Relaxed point defects in Zr5Ti7O24 (Pc)

Each is one defect in a periodic cell, named by the atoms that it adds and removes. Nearby atoms may have rearranged, and its site needn't be the most stable one. Unless it was free, the lattice is the bulk crystal's, which may come from another functional.

One interstitial B atom (BO96Ti28Zr20, charge +3), loosely relaxed in r2SCAN:
145
Lattice="-10.7032 0 0.0163 -5.3497 0 -10.0206 0 -14.3918 0" pbc="T T T"
Zr -16.011 -13.31 -9.994
Zr -10.683 -13.297 -9.988
O -12.4 -7.354 -9.848
O -7.043 -7.332 -9.837
O -15.083 -7.015 -9.811
O -9.732 -7.019 -9.817
O -14.777 -11.838 -9.375
O -9.429 -11.842 -9.374
O -12.238 -2.464 -9.387
O -6.885 -2.443 -9.415
O -11.393 -9.525 -9.248
O -6.05 -9.516 -9.247
O -14.032 -4.843 -9.208
O -8.701 -4.838 -9.225
O -14.85 -2.34 -8.961
O -9.482 -2.339 -8.98
O -12.099 -11.984 -8.927
O -6.691 -11.965 -8.843
O -5.923 -4.738 -8.757
O -8.623 -9.564 -8.743
O -13.984 -9.549 -8.694
O -11.282 -4.769 -8.725
O -13.932 -0.026 -8.499
O -8.607 -0.041 -8.533
O -11.234 -14.322 -8.3
O -5.894 -14.303 -8.302
Ti -12.703 -8.3 -8.152
Ti -7.409 -8.338 -8.159
Ti -10.044 -6.014 -8.151
Ti -4.682 -5.954 -8.198
Zr -4.926 -10.713 -7.972
Zr -7.652 -3.602 -7.85
Zr -10.31 -10.739 -7.838
Zr -13.006 -3.598 -7.802
Ti -7.547 -13.228 -7.676
Ti -12.836 -13.168 -7.572
Ti -10.133 -1.212 -7.507
Ti -4.749 -1.213 -7.532
O -11.058 -7.349 -7.324
O -5.682 -7.336 -7.341
O -13.742 -7.027 -7.311
O -8.39 -6.995 -7.316
O -13.951 -11.882 -6.873
O -8.621 -11.922 -6.899
O -11.341 -2.43 -6.84
O -5.989 -2.402 -6.84
O -12.158 -9.475 -6.701
O -6.893 -9.392 -6.679
O -9.447 -4.867 -6.693
O -4.095 -4.844 -6.728
O -8.721 -2.355 -6.52
O -14.076 -2.326 -6.499
O -11.353 -11.94 -6.432
O -6.86 -4.789 -6.261
O -5.914 -11.614 -6.192
O -9.568 -9.615 -6.233
O -12.21 -4.779 -6.246
O -4.324 -9.79 -6.083
O -12.409 -14.067 -5.954
O -7.028 -13.982 -5.992
O -9.75 -0.11 -5.919
O -4.432 -0.087 -5.905
Ti -5.544 -8.18 -5.709
Ti -13.423 -6.04 -5.653
Ti -8.11 -6.003 -5.669
Ti -10.77 -8.34 -5.645
Zr -13.038 -10.77 -5.319
Zr -7.948 -10.789 -5.312
B -5.131 -10.749 -5.285
Zr -10.524 -3.651 -5.286
Zr -5.171 -3.661 -5.291
Ti -10.784 -13.179 -5.05
Ti -5.526 -13.328 -4.973
Zr -13.343 -1.12 -4.97
Zr -7.99 -1.141 -5.014
O -12.403 -7.351 -4.806
O -7.039 -7.418 -4.78
O -9.705 -7.064 -4.804
O -4.376 -7.073 -4.834
O -4.359 -11.721 -4.475
O -9.618 -11.916 -4.356
O -5.931 -9.86 -4.381
O -12.159 -2.594 -4.346
O -6.812 -2.6 -4.344
O -11.356 -9.549 -4.211
O -8.702 -4.878 -4.209
O -3.358 -4.887 -4.228
O -6.959 -12.19 -3.982
O -9.448 -2.392 -3.962
O -12.196 -12.074 -3.943
O -4.097 -2.4 -3.948
O -8.593 -9.624 -3.701
O -3.211 -9.635 -3.724
O -11.293 -4.857 -3.737
O -5.935 -4.876 -3.745
O -11.257 -14.36 -3.47
O -5.9 -0.021 -3.496
O -8.557 -0.106 -3.323
O -3.233 -0.016 -3.335
Ti -2.02 -8.369 -3.164
Ti -10.048 -6.061 -3.158
Ti -7.413 -8.336 -3.088
Ti -4.663 -6.056 -3.144
Zr -10.341 -10.742 -2.755
Zr -7.635 -3.687 -2.783
Zr -2.279 -3.7 -2.818
Zr -4.927 -10.719 -2.59
Ti -10.139 -1.227 -2.592
Ti -7.506 -13.192 -2.49
Ti -2.082 -13.217 -2.501
Ti -4.781 -1.285 -2.544
O -11.05 -7.374 -2.302
O -5.695 -7.429 -2.348
O -8.392 -7.07 -2.284
O -3.018 -7.037 -2.308
O -3.319 -11.943 -1.869
O -11.313 -2.49 -1.892
O -5.955 -2.517 -1.87
O -8.687 -11.956 -1.814
O -6.701 -9.568 -1.754
O -1.387 -9.538 -1.721
O -9.437 -4.902 -1.702
O -4.097 -4.883 -1.709
O -6.071 -12.04 -1.476
O -3.334 -2.424 -1.487
O -11.429 -12.015 -1.426
O -8.699 -2.456 -1.439
O -9.502 -9.589 -1.197
O -4.109 -9.56 -1.169
O -6.838 -4.827 -1.211
O -1.484 -4.796 -1.225
O -9.729 -0.331 -0.967
O -4.384 -0.325 -0.969
O -7.091 -14.296 -0.887
O -1.745 -14.266 -0.884
Ti -10.762 -8.312 -0.644
Ti -5.413 -8.295 -0.62
Ti -8.107 -6.018 -0.61
Ti -2.726 -6.04 -0.643
Zr -7.808 -10.725 -0.279
Zr -2.443 -10.734 -0.277
Zr -5.156 -3.652 -0.293
Zr -10.503 -3.593 -0.349
Ti -2.767 -1.252 -0.091
Ti -8.101 -1.231 -0.045

One interstitial B atom (BO96Ti28Zr20, charge +1, atomic moments summing to 1.8 μB), loosely relaxed in r2SCAN:
145
Lattice="-10.7032 0 0.0163 -5.3497 0 -10.0206 0 -14.3918 0" pbc="T T T"
Zr -10.68 -13.273 -9.95
Zr -5.349 -13.223 -9.982
O -9.749 -7.055 -9.99
O -12.4 -7.345 -9.835
O -7.032 -7.339 -9.837
O -15.09 -7.026 -9.829
O -12.257 -2.427 -9.376
O -6.828 -2.41 -9.423
O -14.856 -11.77 -9.328
O -9.504 -11.782 -9.336
O -14.088 -4.835 -9.256
O -11.415 -9.553 -9.237
O -6.035 -9.514 -9.219
O -8.661 -4.875 -9.221
O -12.169 -12.027 -8.954
O -6.816 -11.984 -8.954
O -9.402 -2.396 -8.98
O -14.842 -2.346 -8.911
O -5.931 -4.738 -8.754
O -13.982 -9.519 -8.728
O -8.636 -9.497 -8.747
O -11.21 -4.695 -8.622
O -13.93 -0.025 -8.46
O -8.574 -0.046 -8.5
O -11.238 -14.319 -8.265
O -5.879 -14.278 -8.288
Ti -9.843 -6.267 -8.265
Ti -12.703 -8.318 -8.154
Ti -7.328 -8.332 -8.177
Ti -4.723 -6.011 -8.18
Zr -13.249 -3.505 -7.904
Zr -7.62 -3.544 -7.873
Zr -10.327 -10.699 -7.771
Zr -4.961 -10.693 -7.778
Ti -12.815 -13.184 -7.554
Ti -7.493 -13.156 -7.582
Ti -10.011 -1.181 -7.517
Ti -4.773 -1.141 -7.472
O -11.024 -7.426 -7.356
O -5.703 -7.33 -7.314
O -13.738 -6.985 -7.344
O -8.358 -6.975 -7.26
B -10.985 -4.308 -7.269
O -11.165 -2.843 -6.99
O -13.988 -11.895 -6.871
O -8.652 -11.887 -6.878
O -4.118 -4.811 -6.751
O -5.947 -2.412 -6.824
O -12.13 -9.516 -6.705
O -6.766 -9.495 -6.712
O -9.711 -4.772 -6.74
O -6.031 -11.942 -6.454
O -14.025 -2.268 -6.495
O -8.635 -2.342 -6.475
O -11.371 -11.968 -6.448
O -12.139 -4.8 -6.428
O -6.94 -4.748 -6.264
O -9.515 -9.582 -6.207
O -4.155 -9.573 -6.219
O -7.08 -14.045 -5.958
O -12.414 -14.096 -5.93
O -4.427 -0.089 -5.874
O -9.787 -0.157 -5.826
Ti -5.421 -8.36 -5.654
Ti -10.793 -8.346 -5.655
Ti -13.453 -6.05 -5.673
Ti -8.061 -6.054 -5.583
Zr -13.167 -10.785 -5.316
Zr -7.839 -10.77 -5.321
Zr -5.201 -3.684 -5.255
Ti -5.467 -13.142 -5.056
Ti -10.782 -13.186 -5.042
Zr -10.437 -3.585 -5.001
O -4.356 -7.033 -4.858
Zr -7.953 -1.106 -4.944
Zr -2.678 -1.085 -4.925
O -12.409 -7.351 -4.836
O -7.044 -7.342 -4.805
O -9.719 -7.035 -4.816
O -4.214 -11.95 -4.386
O -9.557 -11.934 -4.364
O -12.144 -2.581 -4.367
O -3.352 -4.841 -4.277
O -6.811 -2.624 -4.308
O -11.377 -9.542 -4.209
O -6.035 -9.544 -4.224
O -8.732 -4.83 -4.216
O -12.166 -12.046 -3.936
O -6.811 -12.043 -3.939
O -4.126 -2.382 -3.938
O -9.385 -2.346 -3.834
O -8.615 -9.627 -3.725
O -3.258 -9.636 -3.741
O -11.311 -4.881 -3.703
O -5.952 -4.895 -3.723
O -5.931 -0.002 -3.509
O -11.266 -14.358 -3.436
O -8.562 -0.051 -3.254
Ti -2.025 -8.389 -3.172
Ti -4.662 -6.107 -3.156
O -3.233 -0.062 -3.245
Ti -7.369 -8.4 -3.146
Ti -10.022 -6.118 -3.129
Zr -10.339 -10.777 -2.822
Zr -4.991 -10.801 -2.825
Zr -2.3 -3.705 -2.789
Zr -7.619 -3.683 -2.715
Ti -4.821 -1.191 -2.571
Ti -7.441 -13.164 -2.463
Ti -2.082 -13.162 -2.483
Ti -10.147 -1.146 -2.504
O -5.704 -7.423 -2.376
O -3.004 -7.029 -2.355
O -11.053 -7.397 -2.311
O -8.369 -7.041 -2.314
O -11.307 -2.489 -1.905
O -5.954 -2.508 -1.857
O -8.666 -11.965 -1.802
O -3.312 -11.961 -1.829
O -6.798 -9.561 -1.716
O -1.443 -9.519 -1.702
O -9.417 -4.881 -1.728
O -4.066 -4.874 -1.74
O -6.024 -12.065 -1.494
O -11.403 -12.021 -1.481
O -3.337 -2.448 -1.45
O -8.699 -2.437 -1.379
O -4.195 -9.646 -1.261
O -9.544 -9.617 -1.232
O -1.469 -4.789 -1.226
O -6.804 -4.815 -1.139
O -7.098 -14.273 -0.878
O -1.753 -14.254 -0.886
O -9.757 -0.309 -0.883
O -4.416 -0.348 -0.925
Ti -5.453 -8.414 -0.681
Ti -10.761 -8.367 -0.634
Ti -8.105 -6.061 -0.631
Ti -2.724 -6.048 -0.645
Zr -2.52 -10.709 -0.282
Zr -10.499 -3.61 -0.341
Zr -5.093 -3.612 -0.348
Zr -7.858 -10.724 -0.241
Ti -2.755 -1.223 -0.075
Ti -8.109 -1.184 -0.016

One interstitial B atom (BO96Ti28Zr20, charge +2, atomic moments summing to 0.9 μB), loosely relaxed in r2SCAN:
145
Lattice="-10.7032 0 0.0163 -5.3497 0 -10.0206 0 -14.3918 0" pbc="T T T"
Zr -16.01 -13.303 -9.994
Zr -10.678 -13.298 -9.987
O -7.048 -7.337 -9.851
O -12.402 -7.356 -9.846
O -15.087 -7.009 -9.827
O -9.732 -7.01 -9.82
O -14.78 -11.831 -9.375
O -9.431 -11.838 -9.374
O -12.244 -2.462 -9.385
O -6.891 -2.437 -9.409
O -6.046 -9.517 -9.255
O -11.392 -9.529 -9.243
O -14.038 -4.826 -9.214
O -8.707 -4.831 -9.232
O -14.855 -2.328 -8.967
O -9.495 -2.329 -8.992
O -12.101 -11.987 -8.934
O -6.693 -11.964 -8.846
O -5.931 -4.725 -8.765
O -8.617 -9.564 -8.74
O -13.979 -9.549 -8.695
O -11.287 -4.766 -8.727
O -13.931 -0.019 -8.501
O -8.607 -0.035 -8.535
O -11.229 -14.322 -8.298
O -5.891 -14.295 -8.299
Ti -7.396 -8.327 -8.153
Ti -4.691 -5.977 -8.183
Ti -12.699 -8.292 -8.147
Ti -10.041 -6.007 -8.139
Zr -4.925 -10.701 -7.97
Zr -10.304 -10.734 -7.834
Zr -13.006 -3.609 -7.801
Zr -7.638 -3.627 -7.84
Ti -7.546 -13.226 -7.678
Ti -12.829 -13.173 -7.575
Ti -10.128 -1.22 -7.505
Ti -4.745 -1.207 -7.53
O -5.692 -7.325 -7.374
O -11.062 -7.355 -7.33
O -13.747 -7.028 -7.311
O -8.401 -7.005 -7.331
O -13.947 -11.892 -6.876
O -8.617 -11.922 -6.896
O -11.332 -2.437 -6.837
O -5.982 -2.39 -6.837
O -12.158 -9.48 -6.702
O -6.893 -9.402 -6.682
O -9.439 -4.857 -6.704
O -4.08 -4.836 -6.73
O -14.065 -2.318 -6.506
O -8.71 -2.344 -6.529
O -11.351 -11.944 -6.437
O -6.838 -4.766 -6.262
O -5.91 -11.627 -6.193
O -9.568 -9.617 -6.231
O -12.206 -4.786 -6.244
O -4.318 -9.808 -6.088
O -12.41 -14.071 -5.954
O -7.029 -13.988 -5.996
O -9.751 -0.108 -5.916
O -4.431 -0.087 -5.902
Ti -5.566 -8.18 -5.689
Ti -8.083 -6.036 -5.663
Ti -10.773 -8.335 -5.641
Ti -13.436 -6.04 -5.648
Zr -13.043 -10.767 -5.322
Zr -7.946 -10.78 -5.31
B -5.125 -10.759 -5.285
Zr -10.515 -3.672 -5.287
Zr -5.178 -3.675 -5.301
Ti -5.529 -13.326 -4.975
Ti -10.789 -13.182 -5.049
Zr -13.34 -1.125 -4.968
Zr -7.992 -1.143 -5.011
O -12.407 -7.356 -4.81
O -9.717 -7.061 -4.81
O -4.376 -7.048 -4.831
O -7.058 -7.44 -4.728
O -4.356 -11.73 -4.472
O -9.623 -11.918 -4.356
O -5.932 -9.882 -4.38
O -12.159 -2.598 -4.345
O -6.815 -2.598 -4.341
O -11.36 -9.554 -4.213
O -8.702 -4.874 -4.2
O -3.356 -4.878 -4.225
O -6.968 -12.205 -3.992
O -12.205 -12.079 -3.951
O -9.455 -2.388 -3.968
O -4.102 -2.393 -3.955
O -8.598 -9.638 -3.696
O -3.213 -9.635 -3.725
O -11.292 -4.858 -3.733
O -5.937 -4.872 -3.742
O -11.259 -14.363 -3.468
O -5.907 -0.026 -3.497
O -8.56 -0.105 -3.319
O -3.234 -0.014 -3.335
Ti -2.018 -8.365 -3.165
Ti -10.033 -6.057 -3.159
Ti -4.671 -6.064 -3.151
Ti -7.427 -8.333 -3.071
Zr -10.337 -10.735 -2.755
Zr -7.641 -3.697 -2.784
Zr -2.276 -3.706 -2.816
Zr -4.919 -10.712 -2.591
Ti -10.141 -1.234 -2.588
Ti -7.503 -13.194 -2.487
Ti -2.08 -13.215 -2.499
Ti -4.784 -1.284 -2.55
O -11.053 -7.378 -2.312
O -5.701 -7.424 -2.334
O -8.406 -7.053 -2.272
O -3.022 -7.038 -2.312
O -3.31 -11.937 -1.866
O -11.312 -2.492 -1.887
O -5.952 -2.515 -1.869
O -8.678 -11.953 -1.814
O -6.689 -9.579 -1.746
O -1.386 -9.542 -1.726
O -9.439 -4.886 -1.7
O -4.098 -4.881 -1.713
O -6.057 -12.052 -1.489
O -3.33 -2.424 -1.491
O -11.417 -12.019 -1.435
O -8.692 -2.445 -1.449
O -9.497 -9.584 -1.199
O -4.102 -9.557 -1.166
O -6.838 -4.823 -1.212
O -1.487 -4.8 -1.227
O -9.733 -0.327 -0.966
O -4.384 -0.322 -0.974
O -7.09 -14.295 -0.882
O -1.746 -14.263 -0.882
Ti -10.764 -8.304 -0.65
Ti -5.416 -8.291 -0.611
Ti -8.116 -6.01 -0.602
Ti -2.734 -6.04 -0.644
Zr -7.808 -10.721 -0.276
Zr -2.439 -10.723 -0.272
Zr -5.159 -3.656 -0.296
Zr -10.507 -3.603 -0.332
Ti -2.769 -1.256 -0.09
Ti -8.104 -1.235 -0.047

One interstitial Be atom (BeO96Ti28Zr20, charge +2), loosely relaxed in r2SCAN:
145
Lattice="-10.7032 0 0.0163 -5.3497 0 -10.0206 0 -14.3918 0" pbc="T T T"
Zr -10.678 -13.28 -9.992
O -12.396 -7.348 -9.845
O -7.043 -7.336 -9.846
O -15.081 -7.022 -9.829
O -9.731 -7.013 -9.826
O -14.784 -11.836 -9.372
O -9.451 -11.816 -9.377
O -12.219 -2.455 -9.392
O -6.868 -2.438 -9.413
O -6.048 -9.515 -9.254
O -11.387 -9.521 -9.247
O -14.023 -4.849 -9.223
O -8.69 -4.833 -9.231
O -14.827 -2.348 -8.956
O -9.469 -2.331 -8.973
O -12.108 -11.983 -8.929
O -6.715 -11.969 -8.888
O -5.912 -4.739 -8.762
O -8.623 -9.552 -8.749
O -13.976 -9.547 -8.724
O -11.271 -4.757 -8.732
O -13.894 -0.045 -8.48
O -8.552 -0.033 -8.499
O -11.203 -14.301 -8.291
O -5.851 -14.283 -8.297
Ti -12.71 -8.309 -8.163
Ti -7.397 -8.333 -8.162
Ti -10.041 -6.012 -8.155
Ti -4.672 -5.965 -8.208
Zr -4.944 -10.719 -7.951
Zr -7.643 -3.599 -7.85
Zr -10.319 -10.729 -7.831
Zr -13 -3.6 -7.822
Ti -12.827 -13.163 -7.565
Ti -7.495 -13.203 -7.627
Ti -10.115 -1.201 -7.5
Ti -4.737 -1.205 -7.528
O -5.689 -7.329 -7.356
O -11.056 -7.344 -7.33
O -13.742 -7.025 -7.319
O -8.385 -6.992 -7.33
O -13.965 -11.887 -6.87
O -8.637 -11.922 -6.906
O -11.331 -2.419 -6.84
O -5.977 -2.401 -6.849
O -12.147 -9.485 -6.716
O -6.867 -9.42 -6.695
O -9.443 -4.861 -6.705
O -4.089 -4.848 -6.735
O -8.714 -2.357 -6.514
O -14.07 -2.344 -6.492
O -11.363 -11.942 -6.436
O -5.965 -11.735 -6.289
O -12.203 -4.774 -6.257
O -6.852 -4.777 -6.269
O -4.28 -9.7 -6.173
O -9.558 -9.607 -6.236
O -7.029 -14.019 -5.969
O -12.409 -14.068 -5.947
O -9.754 -0.116 -5.899
O -4.421 -0.104 -5.897
Ti -10.774 -8.338 -5.656
Ti -5.493 -8.209 -5.721
Ti -13.418 -6.029 -5.661
Ti -8.087 -6.011 -5.672
Zr -13.071 -10.766 -5.328
Zr -7.931 -10.788 -5.33
Be -5.151 -10.744 -5.294
Zr -10.513 -3.656 -5.29
Zr -5.157 -3.654 -5.302
Ti -5.485 -13.291 -4.981
Ti -10.789 -13.178 -5.048
Zr -13.336 -1.132 -4.972
Zr -7.988 -1.142 -5.006
O -12.406 -7.354 -4.818
O -7.037 -7.388 -4.815
O -9.709 -7.059 -4.827
O -4.373 -7.056 -4.837
O -9.609 -11.922 -4.368
O -4.325 -11.812 -4.411
O -5.979 -9.722 -4.31
O -12.149 -2.599 -4.342
O -6.799 -2.596 -4.346
O -11.365 -9.551 -4.223
O -8.688 -4.878 -4.218
O -3.343 -4.879 -4.234
O -6.935 -12.15 -3.981
O -9.443 -2.399 -3.953
O -12.192 -12.068 -3.948
O -4.094 -2.397 -3.946
O -5.922 -4.865 -3.751
O -8.605 -9.621 -3.713
O -3.225 -9.632 -3.743
O -11.278 -4.864 -3.743
O -11.235 -14.355 -3.463
O -5.878 -14.384 -3.472
O -8.539 -0.109 -3.305
O -3.204 -0.047 -3.318
Ti -2.022 -8.37 -3.173
Ti -10.028 -6.073 -3.168
Ti -7.371 -8.369 -3.149
Ti -4.662 -6.055 -3.149
Zr -10.341 -10.746 -2.778
Zr -7.623 -3.688 -2.789
Zr -2.268 -3.7 -2.809
Zr -4.947 -10.726 -2.634
Ti -10.131 -1.225 -2.585
Ti -7.483 -13.184 -2.495
Ti -2.085 -13.2 -2.499
Ti -4.767 -1.263 -2.545
O -11.041 -7.384 -2.319
O -5.682 -7.412 -2.341
O -8.361 -7.078 -2.315
O -3.009 -7.034 -2.317
O -3.312 -11.946 -1.851
O -11.298 -2.497 -1.889
O -5.943 -2.51 -1.874
O -8.68 -11.961 -1.822
O -6.713 -9.557 -1.742
O -1.398 -9.538 -1.731
O -9.429 -4.906 -1.713
O -4.085 -4.877 -1.715
O -11.414 -12.019 -1.456
O -6.069 -12.036 -1.479
O -3.32 -2.424 -1.474
O -8.685 -2.459 -1.436
O -9.515 -9.601 -1.213
O -4.121 -9.562 -1.193
O -6.827 -4.826 -1.218
O -1.473 -4.802 -1.225
O -7.089 -14.285 -0.881
O -1.741 -14.264 -0.886
O -9.728 -0.341 -0.948
O -4.378 -0.325 -0.948
Ti -10.76 -8.325 -0.655
Ti -5.41 -8.302 -0.629
Ti -8.097 -6.036 -0.645
Ti -2.725 -6.039 -0.646
Zr -7.816 -10.724 -0.283
Zr -2.456 -10.725 -0.28
Zr -10.484 -3.602 -0.345
Zr -5.142 -3.639 -0.3
Ti -2.754 -1.24 -0.072
Zr -10.666 -13.29 0.012
Ti -8.091 -1.229 -0.044

One interstitial Be atom (BeO96Ti28Zr20, atomic moments summing to 1.8 μB), loosely relaxed in r2SCAN:
145
Lattice="-10.7032 0 0.0163 -5.3497 0 -10.0206 0 -14.3918 0" pbc="T T T"
Zr -10.663 -13.252 -9.989
Zr -15.985 -13.237 -9.93
O -7.055 -7.36 -9.858
O -15.086 -7 -9.857
O -12.389 -7.332 -9.823
O -9.743 -7.019 -9.848
O -12.221 -2.41 -9.407
O -6.873 -2.434 -9.396
O -9.507 -11.779 -9.349
O -14.864 -11.728 -9.286
O -11.383 -9.526 -9.227
O -6.02 -9.538 -9.192
O -14.053 -4.81 -9.242
O -8.711 -4.833 -9.243
O -6.838 -12.054 -8.995
O -14.82 -2.327 -8.958
O -9.478 -2.34 -8.969
O -12.15 -12.012 -8.945
O -8.64 -9.528 -8.764
O -5.935 -4.724 -8.751
O -13.959 -9.486 -8.724
O -11.288 -4.728 -8.75
O -13.922 -14.384 -8.506
O -8.555 -0.035 -8.487
O -11.214 -14.292 -8.277
O -5.859 -14.31 -8.278
Ti -7.376 -8.296 -8.168
Ti -10.075 -6.023 -8.18
Ti -4.692 -6.011 -8.199
Ti -12.676 -8.283 -8.142
Zr -12.999 -3.563 -7.88
Zr -7.659 -3.62 -7.861
Zr -10.297 -10.679 -7.773
Zr -4.888 -10.598 -7.702
Ti -12.813 -13.194 -7.581
Ti -7.463 -13.175 -7.583
Ti -10.088 -1.203 -7.511
Ti -4.76 -1.214 -7.495
O -5.718 -7.331 -7.409
O -13.743 -6.96 -7.382
O -8.433 -6.967 -7.365
O -11.071 -7.34 -7.31
O -13.952 -11.859 -6.871
O -8.622 -11.899 -6.885
O -6.783 -9.572 -6.75
O -11.324 -2.397 -6.835
O -5.979 -2.416 -6.825
O -12.098 -9.546 -6.72
O -4.132 -4.861 -6.707
O -9.493 -4.844 -6.716
O -5.965 -11.954 -6.468
O -8.708 -2.356 -6.513
O -14.047 -2.34 -6.519
O -11.343 -11.957 -6.413
O -6.893 -4.777 -6.262
O -12.215 -4.744 -6.285
O -9.498 -9.575 -6.202
O -4.101 -9.393 -6.166
O -12.419 -14.053 -5.928
O -7.055 -14.049 -5.93
O -9.749 -0.126 -5.901
O -4.4 -0.113 -5.902
Ti -5.79 -8.253 -5.703
Ti -8.169 -5.994 -5.697
Ti -13.462 -5.93 -5.712
Ti -10.811 -8.374 -5.611
Zr -13.078 -10.897 -5.301
Zr -7.836 -10.803 -5.302
Zr -5.192 -3.681 -5.265
Zr -10.527 -3.645 -5.278
Ti -5.416 -13.165 -5.071
Ti -10.753 -13.207 -5.038
Be -3.436 -8.422 -5.023
O -12.671 -7.551 -4.968
Zr -13.339 -1.147 -4.972
Zr -7.982 -1.143 -4.988
O -7.166 -7.335 -4.764
O -4.407 -7.168 -4.829
O -9.803 -7.022 -4.818
O -9.52 -11.985 -4.361
O -4.165 -11.933 -4.39
O -12.175 -2.627 -4.333
O -6.82 -2.622 -4.334
O -11.318 -9.589 -4.176
O -6.075 -9.56 -4.211
O -3.379 -4.888 -4.237
O -8.735 -4.848 -4.217
O -9.476 -2.375 -3.956
O -4.12 -2.394 -3.961
O -12.108 -12.076 -3.909
O -6.778 -12.06 -3.95
O -3.215 -9.53 -3.859
O -11.324 -4.901 -3.756
O -8.614 -9.674 -3.699
O -5.941 -4.897 -3.744
O -11.212 -14.383 -3.479
O -5.85 -14.363 -3.481
O -8.51 -0.1 -3.283
O -3.156 -0.106 -3.283
Ti -7.399 -8.417 -3.093
Ti -1.837 -8.339 -3.063
Ti -10.021 -6.051 -3.145
Ti -4.666 -6.108 -3.134
Zr -10.302 -10.821 -2.787
Zr -4.982 -10.782 -2.849
Zr -7.628 -3.708 -2.768
Zr -2.287 -3.709 -2.781
Ti -10.134 -1.228 -2.552
Ti -4.78 -1.22 -2.571
Ti -7.412 -13.2 -2.488
Ti -2.058 -13.223 -2.452
O -2.998 -7.014 -2.352
O -11.019 -7.389 -2.272
O -5.714 -7.419 -2.32
O -8.376 -7.038 -2.296
O -11.299 -2.508 -1.878
O -5.94 -2.504 -1.888
O -8.623 -11.988 -1.784
O -3.268 -11.972 -1.838
O -6.783 -9.551 -1.67
O -1.391 -9.581 -1.668
O -9.431 -4.857 -1.717
O -4.095 -4.883 -1.725
O -11.343 -12.091 -1.481
O -5.993 -12.054 -1.52
O -8.672 -2.416 -1.457
O -3.325 -2.44 -1.45
O -4.177 -9.62 -1.296
O -9.514 -9.631 -1.22
O -6.827 -4.811 -1.208
O -1.483 -4.808 -1.218
O -7.079 -14.27 -0.884
O -1.722 -14.291 -0.872
O -9.744 -0.315 -0.929
O -4.382 -0.324 -0.938
Ti -2.755 -6.064 -0.653
Ti -10.739 -8.402 -0.571
Ti -5.392 -8.378 -0.65
Ti -8.098 -6.049 -0.63
Zr -2.501 -10.732 -0.255
Zr -10.503 -3.626 -0.307
Zr -5.134 -3.625 -0.329
Zr -7.849 -10.713 -0.228
Ti -8.124 -1.204 -0.065
Ti -2.759 -1.224 -0.049
